Relaxed structures: Fm-3m PbF2(111) on P63/mmc LaSeF(10-12)

6 cells of PbF2(111) on 2 of LaSeF(10-12), with [10-1] along [1-210]; the film is strained by +1.2% and +0.9% in the plane and −1.1% along its normal. The learned potential PET-MAD placed the film on the substrate, for up to three pairs of terminations. DFT then relaxed up to 6 Å on each side of the interface, with the rest of the substrate held and the rest of the film rigid, and the same atoms of each slab alone.

The interface (100 F, 28 La, 36 Pb and 28 Se atoms), relaxed in r2SCAN+rVV10:
192
Lattice="4.2054 0 0 0 21.9254 0 0 0 51.2" pbc="T T F"
F 2.107 9.999 6.9
F 2.107 20.962 6.9
Se 2.1 2.071 7.365
La 0 4.221 7.408
Se 2.1 13.034 7.365
La 0 15.184 7.408
Se 4.202 7.38 7.588
Se 4.202 18.342 7.588
F 2.102 5.147 7.833
F 2.102 16.109 7.833
La 0.004 10.403 7.852
La 0.004 21.366 7.852
F 0.003 1.192 9.663
La 2.103 6.835 9.683
F 0.003 12.155 9.663
La 2.103 17.798 9.683
Se 2.104 9.865 10.197
Se 2.104 20.828 10.197
Se 4.2 4.351 10.258
Se 4.2 15.313 10.258
La 2.106 1.96 10.634
La 2.106 12.922 10.634
F 0.003 7.522 10.725
F 0.003 18.485 10.725
F 2.103 3.621 12.484
La 0 9.102 12.484
F 2.103 14.584 12.484
La 0 20.065 12.484
Se 0 1.283 12.938
Se 2.103 6.765 12.938
Se 0 12.246 12.938
Se 2.103 17.728 12.938
La 0 4.428 13.391
F 2.103 9.909 13.391
La 0 15.39 13.391
F 2.103 20.872 13.391
La 2.103 0.559 15.206
F 0 6.041 15.206
La 2.103 11.522 15.206
F 0 17.003 15.206
Se 2.103 3.703 15.66
Se 0 9.185 15.66
Se 2.103 14.666 15.66
Se 0 20.147 15.66
F 0 1.366 16.113
La 2.103 6.847 16.113
F 0 12.329 16.113
La 2.103 17.81 16.113
La 0 2.979 17.928
F 2.103 8.46 17.928
La 0 13.942 17.928
F 2.103 19.423 17.928
Se 2.103 0.642 18.381
Se 0 6.123 18.381
Se 2.103 11.604 18.381
Se 0 17.086 18.381
F 2.103 3.786 18.835
La 0 9.267 18.835
F 2.103 14.748 18.835
La 0 20.23 18.835
La 2.104 5.422 20.633
La 2.105 16.375 20.626
F 4.204 10.814 20.72
F 0.003 21.806 20.696
Se 0.001 3.011 20.989
Se 0 14.012 21.044
Se 2.098 8.479 21.105
Se 2.109 19.497 21.137
La 2.102 11.651 21.621
F 0.004 17.191 21.573
La 2.107 0.576 21.668
F 0.002 6.098 21.697
F 2.104 13.34 23.213
F 2.108 2.324 23.431
La 4.186 7.906 23.437
La 0.017 18.809 23.471
Se 2.107 16.392 23.703
La 0.007 3.253 23.895
Se 0.004 0.049 23.952
Se 4.196 11.015 23.985
Se 2.106 5.459 24.107
La 0.005 14.127 24.173
F 2.079 8.527 24.306
F 2.124 19.379 24.523
F 2.083 13.715 25.669
F 0.004 18.002 25.796
F 4.163 7.888 25.871
F 4.108 3.207 26.182
F 4.191 15.24 26.355
Pb 2.078 16.636 26.514
Pb 2.022 9.139 26.729
Pb 4.053 20.313 26.9
Pb 2 1.735 26.958
Pb 3.945 5.595 26.986
Pb 4.111 12.306 26.957
F 1.995 21.385 27.528
F 2.037 4.226 27.715
F 2.099 7.034 27.728
F 2.021 11.68 27.749
F 2.104 18.791 27.675
F 4.099 0.961 27.757
F 4.124 10.061 27.752
F 1.993 1.888 29.308
F 4.109 12.863 29.31
F 4.117 20.121 29.314
F 4.101 5.527 29.387
F 2.002 9.198 29.542
F 1.997 16.427 29.459
Pb 2.013 18.904 30.11
Pb 4.105 0.633 30.216
Pb 1.987 4.334 30.185
Pb 4.084 8.015 30.191
Pb 2 11.559 30.216
Pb 4.109 15.301 30.269
F 4.103 3.083 31.026
F 2 6.737 31.026
F 4.103 10.392 31.026
F 2 14.046 31.026
F 4.103 17.7 31.026
F 2 21.354 31.026
F 4.103 0.647 32.74
F 2.001 4.301 32.74
F 4.103 7.955 32.74
F 2.001 11.61 32.74
F 4.103 15.264 32.74
F 2.001 18.918 32.74
Pb 4.103 3.085 33.57
Pb 2.001 6.739 33.57
Pb 4.103 10.394 33.57
Pb 2.001 14.048 33.57
Pb 4.103 17.702 33.57
Pb 2.001 21.356 33.57
F 2 1.865 34.393
F 4.103 5.519 34.393
F 2 9.174 34.393
F 4.103 12.828 34.393
F 2 16.482 34.393
F 4.103 20.136 34.393
F 4.103 3.083 36.107
F 2.001 6.737 36.107
F 4.103 10.392 36.107
F 2.001 14.046 36.107
F 4.103 17.7 36.107
F 2.001 21.354 36.107
Pb 2.001 1.867 36.937
Pb 4.103 5.521 36.937
Pb 2.001 9.176 36.937
Pb 4.103 12.83 36.937
Pb 2.001 16.484 36.937
Pb 4.103 20.138 36.937
F 4.103 0.647 37.76
F 2 4.301 37.76
F 4.103 7.955 37.76
F 2 11.61 37.76
F 4.103 15.264 37.76
F 2 18.918 37.76
F 2.001 1.865 39.473
F 4.103 5.519 39.473
F 2.001 9.173 39.473
F 4.103 12.828 39.473
F 2.001 16.482 39.473
F 4.103 20.136 39.473
Pb 4.099 0.647 40.323
Pb 1.997 4.301 40.323
Pb 4.099 7.955 40.323
Pb 1.997 11.609 40.323
Pb 4.099 15.264 40.323
Pb 1.997 18.918 40.323
F 4.102 3.081 41.233
F 1.999 6.735 41.233
F 4.102 10.389 41.233
F 1.999 14.043 41.233
F 4.102 17.698 41.233
F 1.999 21.352 41.233
F 4.107 0.647 42.76
F 2.005 4.302 42.76
F 4.107 7.956 42.76
F 2.005 11.61 42.76
F 4.107 15.264 42.76
F 2.005 18.919 42.76
Pb 4.099 3.088 43.667
Pb 1.996 6.742 43.667
Pb 4.099 10.396 43.667
Pb 1.996 14.05 43.667
Pb 4.099 17.705 43.667
Pb 1.996 21.359 43.667
F 2.005 1.861 44.266
F 4.108 5.515 44.266
F 2.005 9.169 44.266
F 4.108 12.823 44.266
F 2.005 16.477 44.266
F 4.108 20.132 44.266

The strained slab of Fm-3m PbF2(111) alone (72 F and 36 Pb atoms), relaxed in r2SCAN+rVV10:
108
Lattice="4.2054 0 0 0 21.9254 0 0 0 32" pbc="T T F"
F 4.108 3.068 7.018
F 2.006 6.728 7.032
F 4.108 10.38 7.034
F 2.006 14.048 7.04
F 4.106 17.7 7.033
F 2.008 21.339 7.035
Pb 2.002 1.85 7.61
Pb 4.103 5.505 7.612
Pb 2.002 9.167 7.617
Pb 4.105 12.822 7.615
Pb 2.002 16.481 7.619
Pb 4.109 20.129 7.619
F 4.11 0.642 8.507
F 2.001 4.292 8.5
F 4.108 7.952 8.506
F 2.007 11.605 8.513
F 4.112 15.258 8.511
F 2.012 18.918 8.509
F 2.003 1.864 10.021
F 4.107 5.52 10.023
F 2.009 9.172 10.03
F 4.109 12.828 10.03
F 2.005 16.488 10.031
F 4.108 20.14 10.035
Pb 4.107 0.651 10.938
Pb 2.005 4.3 10.934
Pb 4.11 7.95 10.942
Pb 2.006 11.611 10.944
Pb 4.108 15.262 10.941
Pb 2.006 18.915 10.94
F 4.109 3.081 11.775
F 2.007 6.735 11.775
F 4.109 10.389 11.775
F 2.007 14.043 11.775
F 4.109 17.698 11.775
F 2.007 21.352 11.775
F 4.11 0.644 13.489
F 2.007 4.299 13.489
F 4.11 7.953 13.489
F 2.007 11.607 13.489
F 4.11 15.261 13.489
F 2.007 18.916 13.489
Pb 4.11 3.083 14.319
Pb 2.007 6.737 14.319
Pb 4.11 10.391 14.319
Pb 2.007 14.046 14.319
Pb 4.11 17.7 14.319
Pb 2.007 21.354 14.319
F 2.007 1.863 15.142
F 4.109 5.517 15.142
F 2.007 9.171 15.142
F 4.109 12.825 15.142
F 2.007 16.48 15.142
F 4.109 20.134 15.142
F 4.11 3.081 16.856
F 2.007 6.735 16.856
F 4.11 10.389 16.856
F 2.007 14.043 16.856
F 4.11 17.698 16.856
F 2.007 21.352 16.856
Pb 2.007 1.865 17.686
Pb 4.11 5.519 17.686
Pb 2.007 9.173 17.686
Pb 4.11 12.827 17.686
Pb 2.007 16.482 17.686
Pb 4.11 20.136 17.686
F 4.109 0.645 18.509
F 2.007 4.299 18.509
F 4.109 7.953 18.509
F 2.007 11.607 18.509
F 4.109 15.262 18.509
F 2.007 18.916 18.509
F 2.007 1.863 20.223
F 4.11 5.517 20.223
F 2.007 9.171 20.223
F 4.11 12.825 20.223
F 2.007 16.48 20.223
F 4.11 20.134 20.223
Pb 4.106 0.644 21.073
Pb 2.003 4.298 21.073
Pb 4.106 7.953 21.073
Pb 2.003 11.607 21.073
Pb 4.106 15.261 21.073
Pb 2.003 18.915 21.073
F 4.108 3.078 21.983
F 2.006 6.732 21.983
F 4.108 10.387 21.983
F 2.006 14.041 21.983
F 4.108 17.695 21.983
F 2.006 21.349 21.983
F 4.114 0.645 23.509
F 2.011 4.299 23.509
F 4.114 7.953 23.509
F 2.011 11.608 23.509
F 4.114 15.262 23.509
F 2.011 18.916 23.509
Pb 4.106 3.085 24.416
Pb 2.003 6.74 24.416
Pb 4.106 10.394 24.416
Pb 2.003 14.048 24.416
Pb 4.106 17.702 24.416
Pb 2.003 21.357 24.416
F 2.012 1.858 25.015
F 4.114 5.512 25.015
F 2.012 9.167 25.015
F 4.114 12.821 25.015
F 2.012 16.475 25.015
F 4.114 20.129 25.015
